Relaxed structures from a DFT study of Ru(PF2) adsorbed on Ru(0001)

They can include metastable forms and reference structures, such as a clean host or a free molecule. Learned potentials proposed many of the starting structures, and made any amorphous part.

A slab (F2PRu65), relaxed in rev-vdW-DF2 with the first 32 atoms held:
68
Lattice="10.8425 0 0 -5.4212 9.3898 0 0 0 22.5" pbc="T T F"
Ru 0 1.565 6
Ru 2.711 1.565 6
Ru 5.421 1.565 6
Ru 8.132 1.565 6
Ru -1.355 3.912 6
Ru 1.355 3.912 6
Ru 4.066 3.912 6
Ru 6.777 3.912 6
Ru -2.711 6.26 6
Ru 0 6.26 6
Ru 2.711 6.26 6
Ru 5.421 6.26 6
Ru -4.066 8.607 6
Ru -1.355 8.607 6
Ru 1.355 8.607 6
Ru 4.066 8.607 6
Ru 1.355 0.783 8.138
Ru 4.066 0.783 8.138
Ru 6.777 0.783 8.138
Ru 9.487 0.783 8.138
Ru 0 3.13 8.138
Ru 2.711 3.13 8.138
Ru 5.421 3.13 8.138
Ru 8.132 3.13 8.138
Ru -1.355 5.477 8.138
Ru 1.355 5.477 8.138
Ru 4.066 5.477 8.138
Ru 6.777 5.477 8.138
Ru -2.711 7.825 8.138
Ru 0 7.825 8.138
Ru 2.711 7.825 8.138
Ru 5.421 7.825 8.138
Ru 2.717 1.558 10.25
Ru 4.074 3.912 10.249
Ru -2.706 6.238 10.247
Ru -4.065 8.6 10.247
Ru 0.004 1.566 10.276
Ru 5.429 1.563 10.272
Ru 8.135 1.56 10.276
Ru -1.349 3.911 10.28
Ru 1.37 3.905 10.268
Ru 6.791 3.914 10.276
Ru -0.002 6.258 10.272
Ru 2.715 6.258 10.266
Ru 5.429 6.259 10.267
Ru -1.35 8.611 10.275
Ru 1.361 8.605 10.274
Ru 4.073 8.605 10.27
Ru 6.749 0.785 12.333
Ru 9.485 0.777 12.335
Ru 8.135 3.124 12.333
Ru 5.448 3.151 12.329
Ru -1.344 5.475 12.33
Ru 1.356 5.475 12.334
Ru 4.054 5.453 12.327
Ru 6.766 5.481 12.329
Ru 0.027 7.828 12.335
Ru 2.714 7.821 12.325
Ru 5.416 7.834 12.332
Ru 1.22 0.726 12.408
Ru 4.114 0.803 12.389
Ru 0.016 3.145 12.354
Ru 2.737 3.219 12.362
Ru -2.695 7.798 12.384
Ru 2.414 1.666 14.243
P -2.437 8.851 14.374
F -1.121 8.521 15.256
F -3.458 8.41 15.565

A slab (F2PRu65), relaxed in rev-vdW-DF2 with the first 32 atoms held:
68
Lattice="10.8425 0 0 -5.4212 9.3898 0 0 0 22.5" pbc="T T F"
Ru 0 1.565 6
Ru 2.711 1.565 6
Ru 5.421 1.565 6
Ru 8.132 1.565 6
Ru -1.355 3.912 6
Ru 1.355 3.912 6
Ru 4.066 3.912 6
Ru 6.777 3.912 6
Ru -2.711 6.26 6
Ru 0 6.26 6
Ru 2.711 6.26 6
Ru 5.421 6.26 6
Ru -4.066 8.607 6
Ru -1.355 8.607 6
Ru 1.355 8.607 6
Ru 4.066 8.607 6
Ru 1.355 0.783 8.138
Ru 4.066 0.783 8.138
Ru 6.777 0.783 8.138
Ru 9.487 0.783 8.138
Ru 0 3.13 8.138
Ru 2.711 3.13 8.138
Ru 5.421 3.13 8.138
Ru 8.132 3.13 8.138
Ru -1.355 5.477 8.138
Ru 1.355 5.477 8.138
Ru 4.066 5.477 8.138
Ru 6.777 5.477 8.138
Ru -2.711 7.825 8.138
Ru 0 7.825 8.138
Ru 2.711 7.825 8.138
Ru 5.421 7.825 8.138
Ru -1.345 3.901 10.248
Ru 1.37 8.604 10.248
Ru 0.009 1.554 10.275
Ru 2.715 1.565 10.279
Ru 5.428 1.562 10.264
Ru 8.133 1.564 10.264
Ru 1.36 3.914 10.268
Ru 4.07 3.91 10.265
Ru 6.782 3.909 10.264
Ru -2.702 6.256 10.273
Ru -0.014 6.268 10.254
Ru 2.712 6.255 10.268
Ru 5.424 6.256 10.279
Ru -4.061 8.605 10.27
Ru -1.348 8.602 10.273
Ru 4.08 8.605 10.275
Ru 1.368 0.778 12.332
Ru 4.071 0.786 12.335
Ru 6.77 0.765 12.329
Ru 9.478 0.788 12.325
Ru -0.004 3.091 12.33
Ru 2.72 3.116 12.33
Ru 5.422 3.129 12.327
Ru 8.144 3.144 12.329
Ru 4.083 5.477 12.33
Ru 6.777 5.471 12.335
Ru 2.743 7.848 12.33
Ru 5.431 7.816 12.332
Ru -1.469 5.391 12.383
Ru 1.397 5.454 12.432
Ru -2.71 7.825 12.365
Ru 0.018 7.966 12.383
Ru -0.433 6.51 14.228
P 1.455 5.42 14.655
F 1.435 4.065 15.51
F 2.619 6.116 15.509

A slab (F2PRu65), relaxed in rev-vdW-DF2 with the first 32 atoms held:
68
Lattice="10.8425 0 0 -5.4212 9.3898 0 0 0 22.5" pbc="T T F"
Ru 0 1.565 6
Ru 2.711 1.565 6
Ru 5.421 1.565 6
Ru 8.132 1.565 6
Ru -1.355 3.912 6
Ru 1.355 3.912 6
Ru 4.066 3.912 6
Ru 6.777 3.912 6
Ru -2.711 6.26 6
Ru 0 6.26 6
Ru 2.711 6.26 6
Ru 5.421 6.26 6
Ru -4.066 8.607 6
Ru -1.355 8.607 6
Ru 1.355 8.607 6
Ru 4.066 8.607 6
Ru 1.355 0.783 8.138
Ru 4.066 0.783 8.138
Ru 6.777 0.783 8.138
Ru 9.487 0.783 8.138
Ru 0 3.13 8.138
Ru 2.711 3.13 8.138
Ru 5.421 3.13 8.138
Ru 8.132 3.13 8.138
Ru -1.355 5.477 8.138
Ru 1.355 5.477 8.138
Ru 4.066 5.477 8.138
Ru 6.777 5.477 8.138
Ru -2.711 7.825 8.138
Ru 0 7.825 8.138
Ru 2.711 7.825 8.138
Ru 5.421 7.825 8.138
Ru 6.783 3.889 10.246
Ru -4.06 8.599 10.247
Ru 0.003 1.565 10.255
Ru 2.709 1.558 10.265
Ru 5.429 1.566 10.28
Ru 8.132 1.564 10.275
Ru -1.351 3.911 10.27
Ru 1.361 3.911 10.267
Ru 4.081 3.91 10.273
Ru -2.703 6.252 10.253
Ru 0.004 6.256 10.27
Ru 2.716 6.258 10.274
Ru 5.424 6.264 10.271
Ru -1.35 8.609 10.278
Ru 1.366 8.602 10.276
Ru 4.071 8.603 10.271
Ru 6.776 0.776 12.333
Ru 9.471 0.801 12.331
Ru 0.016 3.106 12.33
Ru 2.712 3.126 12.333
Ru 5.422 3.126 12.331
Ru 8.147 3.135 12.329
Ru -1.347 5.49 12.332
Ru 1.359 5.476 12.327
Ru 4.039 5.477 12.335
Ru 0.005 7.823 12.333
Ru 2.742 7.824 12.334
Ru 4.064 0.799 12.352
Ru 1.338 0.864 12.359
Ru 6.764 5.449 12.384
Ru -2.579 7.779 12.403
Ru 5.378 7.843 12.394
Ru -3.761 8.716 14.253
P 6.512 6.512 14.368
F 5.21 6.174 15.268
F -3.292 6.089 15.553
